Relaxed structures from a DFT study of Ta on W's site in free-standing monolayer WSe2 (2H) under 2% biaxial tension

They can include metastable forms and reference structures, such as a clean host or a free molecule. Learned potentials proposed many of the starting structures, and made any amorphous part.

A slab (Se72TaW35, charge +2, net moment 1 μB), relaxed in HSE06:
108
Lattice="20.1177 0 0 -10.0589 17.4225 0 0 0 19" pbc="T T F"
Se -0.009 1.996 7.848
Se -1.681 4.881 7.848
Se -6.674 13.53 7.848
Se 6.68 13.522 7.845
Se -8.331 16.416 7.848
Se 4.99 16.441 7.846
Se 3.365 1.945 7.856
Se 6.716 1.934 7.859
Se 10.054 1.936 7.856
Se 13.408 1.941 7.86
Se 16.769 1.933 7.871
Se 5.031 4.844 7.859
Se 8.386 4.844 7.855
Se 11.737 4.837 7.859
Se 15.08 4.843 7.858
Se 1.689 4.853 7.862
Se -3.352 7.748 7.859
Se 6.709 7.738 7.856
Se 10.056 7.741 7.859
Se 13.413 7.746 7.853
Se 0 7.753 7.858
Se 3.357 7.754 7.853
Se -5.026 10.641 7.858
Se 1.677 10.644 7.855
Se 5.022 10.639 7.859
Se 8.384 10.643 7.858
Se 11.739 10.637 7.859
Se -1.671 10.652 7.853
Se -3.341 13.545 7.859
Se -0.004 13.548 7.856
Se 3.346 13.548 7.861
Se 10.056 13.549 7.871
Se 8.342 16.433 7.874
Se -5.013 16.455 7.861
Se -1.667 16.455 7.853
Se 1.67 16.45 7.857
Ta 0.049 0.024 9.5
W 3.371 0.012 9.5
W 10.062 0 9.5
W 13.4 0.003 9.5
W 1.689 2.911 9.499
W 5.04 2.905 9.499
W 8.384 2.912 9.5
W 11.728 2.899 9.5
W 15.094 2.905 9.5
W -1.687 2.975 9.5
W 0.004 5.819 9.499
W 3.36 5.83 9.499
W 6.709 5.804 9.499
W 10.062 5.805 9.5
W 13.41 5.818 9.5
W 16.755 5.81 9.5
W -5.029 8.708 9.5
W -1.675 8.725 9.499
W 1.678 8.712 9.499
W 5.034 8.706 9.5
W 8.377 8.712 9.5
W 11.738 8.702 9.5
W -6.703 11.611 9.5
W -3.347 11.607 9.5
W 0.004 11.613 9.5
W 3.346 11.613 9.5
W 6.7 11.603 9.5
W 10.064 11.61 9.5
W -8.334 14.471 9.5
W -5.015 14.512 9.5
W -1.671 14.524 9.5
W 1.666 14.514 9.5
W 5.03 14.514 9.5
W 8.327 14.478 9.5
W -3.337 17.417 9.5
W 6.638 17.394 9.5
Se 3.366 1.945 11.143
Se 6.716 1.934 11.14
Se 10.054 1.937 11.143
Se 13.408 1.941 11.14
Se 16.769 1.933 11.129
Se 5.031 4.844 11.14
Se 8.386 4.844 11.144
Se 11.737 4.837 11.14
Se 15.08 4.843 11.142
Se 1.689 4.853 11.137
Se -3.352 7.748 11.14
Se 6.709 7.738 11.143
Se 10.056 7.741 11.14
Se 13.413 7.746 11.146
Se 0 7.753 11.141
Se 3.357 7.754 11.146
Se -5.026 10.641 11.141
Se 1.677 10.644 11.144
Se 5.021 10.638 11.141
Se 8.383 10.643 11.141
Se 11.739 10.637 11.141
Se -1.671 10.652 11.146
Se -3.341 13.545 11.141
Se -0.004 13.548 11.144
Se 3.345 13.548 11.139
Se 10.057 13.548 11.129
Se 8.342 16.433 11.126
Se -5.013 16.455 11.138
Se -1.667 16.455 11.146
Se 1.67 16.45 11.142
Se -0.009 1.996 11.151
Se -1.68 4.881 11.151
Se -6.674 13.53 11.152
Se 6.68 13.522 11.155
Se -8.33 16.416 11.151
Se 4.99 16.441 11.154

A slab (Se72TaW35, charge -1), relaxed in r2SCAN+rVV10:
108
Lattice="20.191 0 0 -10.0955 17.4859 0 0 0 19" pbc="T T F"
Se 0.001 1.977 7.842
Se -8.381 16.497 7.842
Se 8.384 16.497 7.844
Se 3.366 1.942 7.859
Se 6.732 1.941 7.858
Se 10.097 1.941 7.858
Se 13.461 1.941 7.86
Se 16.826 1.942 7.861
Se -1.686 4.866 7.857
Se 1.685 4.866 7.856
Se 5.047 4.858 7.857
Se 8.413 4.857 7.857
Se 11.779 4.857 7.858
Se 15.144 4.858 7.859
Se -3.365 7.775 7.856
Se 0 7.774 7.857
Se 3.364 7.775 7.856
Se 6.729 7.772 7.858
Se 10.095 7.772 7.857
Se 13.461 7.772 7.858
Se -5.044 10.684 7.856
Se -1.681 10.686 7.856
Se 1.682 10.686 7.857
Se 5.044 10.684 7.856
Se 8.411 10.686 7.859
Se 11.779 10.686 7.859
Se -6.723 13.592 7.857
Se -3.361 13.597 7.857
Se 0.001 13.598 7.856
Se 3.363 13.598 7.858
Se 6.724 13.593 7.859
Se 10.097 13.6 7.86
Se -5.036 16.511 7.856
Se -1.678 16.511 7.856
Se 1.681 16.511 7.857
Se 5.039 16.512 7.858
Ta 0.002 0 9.5
W -1.689 2.93 9.5
W 1.691 2.93 9.499
W 5.049 2.914 9.498
W 8.415 2.914 9.498
W 11.778 2.913 9.499
W 15.143 2.915 9.5
W -3.366 5.837 9.499
W 0 5.835 9.499
W 3.365 5.836 9.498
W 6.73 5.829 9.498
W 10.095 5.829 9.499
W 13.461 5.829 9.499
W -5.045 8.745 9.499
W -1.682 8.746 9.498
W 1.682 8.745 9.499
W 5.045 8.744 9.499
W 8.412 8.742 9.499
W 11.778 8.742 9.499
W -6.722 11.652 9.499
W -3.362 11.655 9.498
W 0.001 11.657 9.499
W 3.363 11.655 9.5
W 6.722 11.652 9.5
W 10.095 11.657 9.5
W -8.402 14.556 9.5
W -5.041 14.568 9.499
W -1.678 14.569 9.499
W 1.681 14.569 9.5
W 5.042 14.569 9.501
W 8.405 14.556 9.501
W -6.71 17.484 9.499
W -3.356 17.481 9.499
W 0.001 17.483 9.499
W 3.359 17.481 9.5
W 6.713 17.484 9.501
Se 3.367 1.943 11.138
Se 6.732 1.941 11.139
Se 10.096 1.942 11.14
Se 13.46 1.942 11.14
Se 16.826 1.943 11.139
Se -1.686 4.867 11.142
Se 1.685 4.866 11.141
Se 5.047 4.858 11.139
Se 8.413 4.857 11.139
Se 11.778 4.857 11.14
Se 15.144 4.859 11.14
Se -3.365 7.776 11.141
Se 0 7.774 11.141
Se 3.364 7.774 11.141
Se 6.729 7.771 11.139
Se 10.095 7.771 11.14
Se 13.461 7.772 11.14
Se -5.043 10.684 11.142
Se -1.681 10.686 11.141
Se 1.681 10.685 11.141
Se 5.044 10.683 11.143
Se 8.411 10.685 11.14
Se 11.78 10.686 11.139
Se -6.722 13.592 11.142
Se -3.361 13.597 11.14
Se 0.001 13.597 11.142
Se 3.362 13.597 11.142
Se 6.724 13.592 11.143
Se 10.097 13.599 11.141
Se -5.036 16.512 11.142
Se -1.678 16.511 11.142
Se 1.68 16.511 11.142
Se 5.038 16.512 11.144
Se 0.001 1.977 11.158
Se -8.38 16.497 11.157
Se 8.385 16.497 11.158

A slab (Se72TaW35, charge -1), relaxed in HSE06:
108
Lattice="20.1177 0 0 -10.0589 17.4225 0 0 0 19" pbc="T T F"
Se 0 1.973 7.845
Se -8.348 16.435 7.847
Se 8.352 16.436 7.845
Se 3.354 1.935 7.865
Se 6.707 1.935 7.861
Se 10.059 1.935 7.858
Se 13.411 1.935 7.858
Se 16.765 1.937 7.862
Se -1.68 4.85 7.859
Se 1.679 4.848 7.86
Se 5.029 4.84 7.861
Se 8.382 4.84 7.859
Se 11.735 4.84 7.858
Se 15.088 4.842 7.859
Se -3.353 7.748 7.858
Se 0 7.746 7.859
Se 3.352 7.746 7.858
Se 6.705 7.744 7.86
Se 10.059 7.744 7.86
Se 13.412 7.745 7.859
Se -5.026 10.646 7.858
Se -1.675 10.647 7.857
Se 1.676 10.647 7.857
Se 5.026 10.645 7.857
Se 8.381 10.647 7.861
Se 11.736 10.647 7.862
Se -6.698 13.543 7.861
Se -3.35 13.549 7.859
Se 0.001 13.549 7.857
Se 3.351 13.549 7.858
Se 6.7 13.543 7.859
Se 10.06 13.55 7.865
Se -5.018 16.452 7.861
Se -1.673 16.452 7.858
Se 1.674 16.452 7.856
Se 5.02 16.452 7.857
Ta 0.001 0 9.501
W 3.375 -0.001 9.501
W 16.745 -0.001 9.497
W -1.686 2.922 9.498
W 1.686 2.921 9.5
W 5.032 2.905 9.499
W 8.384 2.904 9.497
W 11.735 2.904 9.495
W 15.086 2.905 9.496
W -3.355 5.817 9.497
W 0 5.815 9.498
W 3.353 5.816 9.498
W 6.706 5.808 9.497
W 10.059 5.808 9.496
W 13.411 5.809 9.496
W -5.028 8.713 9.497
W -1.676 8.714 9.496
W 1.676 8.714 9.496
W 5.027 8.712 9.497
W 8.382 8.71 9.497
W 11.735 8.711 9.497
W -6.698 11.61 9.499
W -3.349 11.613 9.497
W 0.001 11.614 9.495
W 3.35 11.613 9.496
W 6.698 11.609 9.497
W 10.058 11.613 9.499
W -8.371 14.501 9.501
W -5.022 14.515 9.499
W -1.672 14.516 9.496
W 1.674 14.516 9.495
W 5.023 14.515 9.496
W 8.373 14.501 9.499
W -3.343 17.418 9.498
W 0.001 17.42 9.495
W 3.345 17.419 9.495
Se 3.355 1.937 11.135
Se 6.709 1.935 11.135
Se 10.06 1.935 11.133
Se 13.41 1.935 11.132
Se 16.763 1.937 11.132
Se 5.03 4.841 11.135
Se 8.383 4.84 11.134
Se 11.735 4.839 11.133
Se 15.088 4.842 11.133
Se -1.681 4.851 11.136
Se 1.679 4.85 11.137
Se -3.353 7.748 11.135
Se 0 7.747 11.135
Se 3.352 7.748 11.136
Se 6.705 7.744 11.134
Se 10.059 7.743 11.134
Se 13.412 7.744 11.134
Se -5.025 10.645 11.136
Se -1.674 10.647 11.135
Se 1.675 10.648 11.134
Se 5.025 10.645 11.136
Se 8.38 10.646 11.134
Se 11.737 10.646 11.135
Se -6.697 13.542 11.139
Se -3.347 13.548 11.135
Se 0.002 13.549 11.134
Se 3.35 13.549 11.133
Se 6.698 13.543 11.136
Se 10.059 13.549 11.135
Se -5.016 16.452 11.138
Se -1.67 16.451 11.135
Se 1.674 16.452 11.134
Se 5.019 16.452 11.135
Se -0.001 1.974 11.154
Se -8.348 16.435 11.155
Se 8.349 16.436 11.153

A slab (Se72TaW35, charge -2, net moment 1 μB), relaxed in r2SCAN+rVV10:
108
Lattice="20.191 0 0 -10.0955 17.4859 0 0 0 19" pbc="T T F"
Se 0.001 1.975 7.845
Se -8.382 16.496 7.845
Se 8.384 16.497 7.846
Se 3.366 1.941 7.861
Se 6.731 1.941 7.862
Se 10.096 1.941 7.861
Se 13.462 1.941 7.863
Se 16.826 1.942 7.861
Se -1.685 4.864 7.859
Se 1.685 4.864 7.859
Se 5.046 4.856 7.862
Se 8.413 4.857 7.861
Se 11.778 4.857 7.861
Se 15.144 4.857 7.862
Se -3.365 7.774 7.859
Se 0 7.772 7.861
Se 3.365 7.774 7.859
Se 6.729 7.771 7.862
Se 10.095 7.771 7.861
Se 13.461 7.772 7.861
Se -5.045 10.683 7.859
Se -1.681 10.685 7.86
Se 1.682 10.685 7.86
Se 5.045 10.683 7.859
Se 8.412 10.686 7.863
Se 11.779 10.686 7.863
Se -6.723 13.593 7.859
Se -3.362 13.598 7.861
Se 0.001 13.597 7.86
Se 3.364 13.598 7.861
Se 6.724 13.593 7.86
Se 10.097 13.6 7.862
Se -5.037 16.511 7.859
Se -1.678 16.512 7.859
Se 1.68 16.512 7.859
Se 5.04 16.511 7.86
Ta 0.002 -0.002 9.5
W 3.385 -0.001 9.5
W 16.809 0 9.5
W -1.691 2.928 9.499
W 1.693 2.927 9.5
W 5.047 2.912 9.499
W 8.414 2.914 9.499
W 11.778 2.914 9.499
W 15.146 2.913 9.499
W -3.364 5.836 9.499
W 0 5.832 9.499
W 3.364 5.835 9.499
W 6.73 5.828 9.499
W 10.095 5.828 9.499
W 13.461 5.828 9.499
W -5.046 8.743 9.499
W -1.683 8.744 9.499
W 1.683 8.744 9.499
W 5.045 8.743 9.499
W 8.413 8.742 9.5
W 11.778 8.742 9.499
W -6.723 11.653 9.5
W -3.363 11.654 9.499
W 0 11.656 9.499
W 3.364 11.654 9.5
W 6.723 11.654 9.5
W 10.095 11.658 9.5
W -8.402 14.555 9.5
W -5.043 14.568 9.5
W -1.679 14.57 9.499
W 1.681 14.57 9.499
W 5.044 14.569 9.5
W 8.405 14.555 9.5
W -3.357 17.48 9.5
W 0.001 17.483 9.499
W 3.36 17.48 9.5
Se 3.366 1.942 11.138
Se 6.731 1.941 11.137
Se 10.096 1.941 11.137
Se 13.461 1.941 11.136
Se 16.826 1.943 11.138
Se -1.685 4.865 11.139
Se 1.685 4.864 11.14
Se 5.046 4.856 11.137
Se 8.413 4.857 11.138
Se 11.778 4.857 11.137
Se 15.144 4.857 11.137
Se -3.365 7.774 11.139
Se 0 7.772 11.138
Se 3.365 7.774 11.139
Se 6.729 7.771 11.137
Se 10.095 7.771 11.138
Se 13.461 7.771 11.137
Se -5.044 10.683 11.139
Se -1.681 10.685 11.138
Se 1.681 10.685 11.138
Se 5.044 10.683 11.14
Se 8.412 10.686 11.137
Se 11.779 10.686 11.137
Se -6.722 13.592 11.14
Se -3.362 13.597 11.138
Se 0.001 13.597 11.139
Se 3.363 13.598 11.138
Se 6.724 13.593 11.14
Se 10.097 13.599 11.139
Se -5.037 16.511 11.14
Se -1.678 16.512 11.14
Se 1.68 16.512 11.14
Se 5.039 16.511 11.141
Se 0.001 1.975 11.155
Se -8.381 16.496 11.155
Se 8.385 16.497 11.155

A slab (Se72TaW35, charge +1), relaxed in rev-vdW-DF2:
108
Lattice="20.2228 0 0 -10.1114 17.5135 0 0 0 19" pbc="T T F"
Se 6.741 1.949 7.84
Se 10.115 1.944 7.839
Se 13.473 1.944 7.838
Se 0.005 1.98 7.834
Se 16.845 1.954 7.837
Se -1.695 4.874 7.841
Se 1.687 4.893 7.826
Se 5.059 4.863 7.84
Se 8.422 4.862 7.842
Se 11.795 4.869 7.838
Se 15.168 4.865 7.843
Se -3.372 7.793 7.835
Se 0.002 7.787 7.841
Se 3.368 7.785 7.842
Se 6.741 7.788 7.839
Se 10.114 7.781 7.839
Se 13.479 7.782 7.84
Se -5.048 10.697 7.835
Se -1.687 10.701 7.84
Se 1.684 10.708 7.838
Se 5.054 10.699 7.838
Se 8.42 10.696 7.838
Se 11.797 10.704 7.843
Se -6.737 13.609 7.84
Se -3.367 13.621 7.841
Se 0.004 13.618 7.838
Se 3.363 13.617 7.836
Se 6.737 13.617 7.846
Se 10.115 13.613 7.838
Se -8.394 16.529 7.835
Se -5.03 16.528 7.825
Se -1.685 16.537 7.841
Se 1.681 16.541 7.838
Se 5.05 16.54 7.846
Se 8.386 16.517 7.812
Se 3.359 1.939 7.854
W 6.74 0.003 9.499
W 13.474 -0.001 9.499
W 16.847 0.015 9.5
W 5.05 2.915 9.499
W 8.432 2.913 9.499
W 11.795 2.925 9.499
W 15.156 2.913 9.499
W 18.527 2.928 9.499
W 1.683 2.978 9.499
W 0 5.839 9.499
W 3.374 5.835 9.499
W 6.739 5.845 9.499
W 10.107 5.836 9.499
W 13.482 5.836 9.499
W -3.373 5.858 9.499
W -1.685 8.756 9.499
W 1.684 8.768 9.499
W 5.052 8.756 9.499
W 8.43 8.752 9.499
W 11.795 8.757 9.499
W 15.165 8.756 9.499
W -6.725 11.664 9.499
W -3.371 11.676 9.499
W -0.004 11.674 9.499
W 3.371 11.674 9.499
W 6.736 11.669 9.5
W 10.1 11.669 9.499
W -5.055 14.594 9.499
W -1.676 14.588 9.499
W 1.684 14.596 9.499
W 5.038 14.584 9.5
W 8.435 14.584 9.5
W 11.8 14.581 9.499
W -6.689 17.483 9.499
W -0.003 17.511 9.499
Ta 10.074 17.492 9.499
Se 3.359 1.939 11.144
Se 6.741 1.949 11.158
Se 10.115 1.944 11.159
Se 13.473 1.944 11.161
Se 0.005 1.98 11.165
Se 16.845 1.955 11.162
Se -1.695 4.874 11.157
Se 1.687 4.893 11.172
Se 5.059 4.863 11.158
Se 8.422 4.862 11.156
Se 11.794 4.869 11.16
Se 15.168 4.865 11.155
Se -3.372 7.793 11.163
Se 0.002 7.787 11.158
Se 3.368 7.785 11.157
Se 6.741 7.788 11.16
Se 10.114 7.78 11.16
Se 13.479 7.782 11.158
Se -5.048 10.697 11.163
Se -1.687 10.701 11.159
Se 1.684 10.708 11.161
Se 5.054 10.699 11.161
Se 8.42 10.696 11.161
Se 11.797 10.703 11.155
Se -6.737 13.609 11.158
Se -3.367 13.621 11.157
Se 0.004 13.618 11.161
Se 3.363 13.617 11.163
Se 6.737 13.617 11.154
Se 10.116 13.612 11.161
Se -8.394 16.528 11.164
Se -5.03 16.528 11.173
Se -1.685 16.537 11.157
Se 1.681 16.541 11.161
Se 5.05 16.54 11.153
Se 8.387 16.517 11.188

A slab (Se72TaW35, net moment 1 μB), relaxed in rev-vdW-DF2:
108
Lattice="20.2228 0 0 -10.1114 17.5135 0 0 0 19" pbc="T T F"
Se 3.374 1.95 7.842
Se 6.745 1.944 7.841
Se 10.11 1.944 7.841
Se 13.482 1.947 7.842
Se -0.002 1.98 7.832
Se -1.687 4.885 7.832
Se 1.691 4.874 7.841
Se 5.055 4.865 7.844
Se 8.427 4.866 7.841
Se 11.799 4.864 7.843
Se 15.166 4.864 7.842
Se -3.369 7.787 7.842
Se 0 7.787 7.842
Se 3.371 7.79 7.839
Se 6.742 7.783 7.842
Se 10.11 7.782 7.841
Se 13.483 7.786 7.841
Se -5.053 10.7 7.84
Se -1.684 10.706 7.84
Se 1.686 10.702 7.841
Se 5.05 10.699 7.838
Se 8.426 10.703 7.844
Se 11.8 10.7 7.841
Se -6.735 13.616 7.844
Se -3.365 13.618 7.839
Se -0.002 13.619 7.84
Se 3.368 13.62 7.842
Se 6.736 13.612 7.842
Se 10.11 13.617 7.842
Se -8.39 16.52 7.818
Se -5.048 16.539 7.844
Se -1.682 16.539 7.84
Se 1.684 16.537 7.842
Se 5.037 16.532 7.832
Se 8.395 16.525 7.831
Se 16.859 1.942 7.852
W 3.381 0.005 9.5
W 13.479 -0.001 9.5
W 1.696 2.933 9.5
W 5.061 2.915 9.5
W 8.427 2.921 9.5
W 11.794 2.915 9.5
W 15.169 2.918 9.5
W -1.687 2.961 9.5
W -3.371 5.84 9.5
W -0.001 5.841 9.5
W 6.741 5.838 9.5
W 10.113 5.837 9.5
W 13.484 5.842 9.5
W 3.372 5.852 9.5
W -5.053 8.757 9.499
W -1.684 8.764 9.5
W 1.686 8.758 9.5
W 5.055 8.757 9.5
W 8.427 8.756 9.5
W 11.796 8.755 9.5
W -6.735 11.67 9.5
W -3.369 11.674 9.499
W 0.002 11.675 9.499
W 3.37 11.674 9.5
W 6.729 11.668 9.5
W 10.117 11.672 9.5
W -5.044 14.588 9.5
W -1.683 14.594 9.499
W 1.68 14.59 9.499
W 5.052 14.594 9.5
W 8.42 14.579 9.5
W 11.798 14.583 9.5
Ta -10.091 17.501 9.5
W -3.362 17.511 9.5
W 0.001 17.511 9.499
W 6.704 17.494 9.5
Se 16.859 1.942 11.148
Se 3.374 1.95 11.158
Se 6.746 1.944 11.158
Se 10.11 1.944 11.158
Se 13.481 1.947 11.157
Se -0.003 1.98 11.168
Se -1.687 4.885 11.167
Se 1.691 4.874 11.158
Se 5.055 4.865 11.155
Se 8.427 4.866 11.158
Se 11.799 4.864 11.156
Se 15.166 4.865 11.157
Se -3.369 7.787 11.157
Se 0 7.787 11.157
Se 3.371 7.791 11.161
Se 6.742 7.783 11.157
Se 10.111 7.782 11.158
Se 13.483 7.786 11.158
Se -5.053 10.7 11.159
Se -1.684 10.706 11.159
Se 1.686 10.703 11.158
Se 5.05 10.699 11.161
Se 8.425 10.703 11.155
Se 11.801 10.699 11.158
Se -6.735 13.615 11.155
Se -3.365 13.618 11.16
Se -0.002 13.619 11.159
Se 3.367 13.62 11.157
Se 6.736 13.612 11.158
Se 10.11 13.616 11.158
Se -8.39 16.519 11.182
Se -5.048 16.539 11.155
Se -1.682 16.539 11.159
Se 1.683 16.537 11.157
Se 5.037 16.532 11.167
Se 8.395 16.525 11.169

A slab (Se72TaW35, charge -1), relaxed in rev-vdW-DF2:
108
Lattice="20.2228 0 0 -10.1114 17.5135 0 0 0 19" pbc="T T F"
Se 3.369 1.944 7.845
Se 6.741 1.944 7.843
Se 10.112 1.944 7.842
Se 13.484 1.944 7.844
Se 16.855 1.944 7.847
Se 0 1.98 7.827
Se -1.688 4.875 7.841
Se 1.687 4.874 7.84
Se 5.053 4.865 7.842
Se 8.425 4.865 7.843
Se 11.797 4.864 7.843
Se 15.169 4.865 7.843
Se -3.37 7.788 7.84
Se 0 7.788 7.84
Se 3.369 7.787 7.84
Se 6.739 7.785 7.842
Se 10.111 7.785 7.843
Se 13.483 7.785 7.843
Se -5.052 10.702 7.84
Se -1.683 10.703 7.84
Se 1.684 10.703 7.84
Se 5.052 10.702 7.841
Se 8.425 10.705 7.844
Se 11.797 10.705 7.844
Se -6.733 13.615 7.841
Se -3.366 13.619 7.841
Se 0.001 13.62 7.84
Se 3.368 13.62 7.842
Se 6.734 13.615 7.843
Se 10.112 13.625 7.846
Se -8.395 16.523 7.827
Se -5.045 16.537 7.84
Se -1.681 16.537 7.84
Se 1.683 16.538 7.841
Se 5.047 16.538 7.842
Se 8.397 16.524 7.829
Ta 0.002 0.001 9.5
W -1.689 2.936 9.5
W 1.691 2.936 9.499
W 5.055 2.919 9.498
W 8.427 2.918 9.498
W 11.797 2.918 9.499
W 15.168 2.919 9.5
W -3.371 5.847 9.499
W 0 5.846 9.499
W 3.369 5.846 9.498
W 6.739 5.838 9.498
W 10.111 5.838 9.499
W 13.483 5.839 9.499
W -5.053 8.759 9.498
W -1.685 8.761 9.498
W 1.684 8.76 9.499
W 5.052 8.759 9.499
W 8.425 8.757 9.499
W 11.797 8.758 9.499
W -6.733 11.672 9.499
W -3.367 11.674 9.498
W 0 11.675 9.499
W 3.367 11.674 9.5
W 6.732 11.672 9.5
W 10.111 11.678 9.5
W -8.413 14.582 9.5
W -5.047 14.59 9.499
W -1.681 14.592 9.499
W 1.683 14.592 9.5
W 5.048 14.591 9.501
W 8.415 14.581 9.501
W -6.721 17.509 9.499
W -3.362 17.508 9.498
W 0.001 17.511 9.499
W 3.364 17.508 9.5
W 6.723 17.509 9.501
Se 3.369 1.945 11.152
Se 6.741 1.944 11.154
Se 10.111 1.945 11.155
Se 13.483 1.945 11.156
Se 16.855 1.946 11.154
Se 0.001 1.981 11.173
Se -1.688 4.875 11.158
Se 1.687 4.874 11.157
Se 5.054 4.865 11.154
Se 8.425 4.865 11.154
Se 11.797 4.865 11.155
Se 15.169 4.866 11.155
Se -3.37 7.788 11.157
Se 0 7.788 11.157
Se 3.369 7.787 11.157
Se 6.739 7.784 11.155
Se 10.111 7.785 11.155
Se 13.483 7.785 11.155
Se -5.051 10.702 11.157
Se -1.684 10.703 11.157
Se 1.684 10.703 11.157
Se 5.051 10.701 11.158
Se 8.425 10.704 11.155
Se 11.798 10.704 11.155
Se -6.732 13.615 11.158
Se -3.366 13.619 11.156
Se 0.001 13.619 11.158
Se 3.367 13.619 11.158
Se 6.734 13.615 11.159
Se 10.113 13.624 11.155
Se -8.393 16.523 11.172
Se -5.045 16.537 11.158
Se -1.681 16.537 11.157
Se 1.682 16.538 11.158
Se 5.046 16.538 11.16
Se 8.398 16.523 11.173
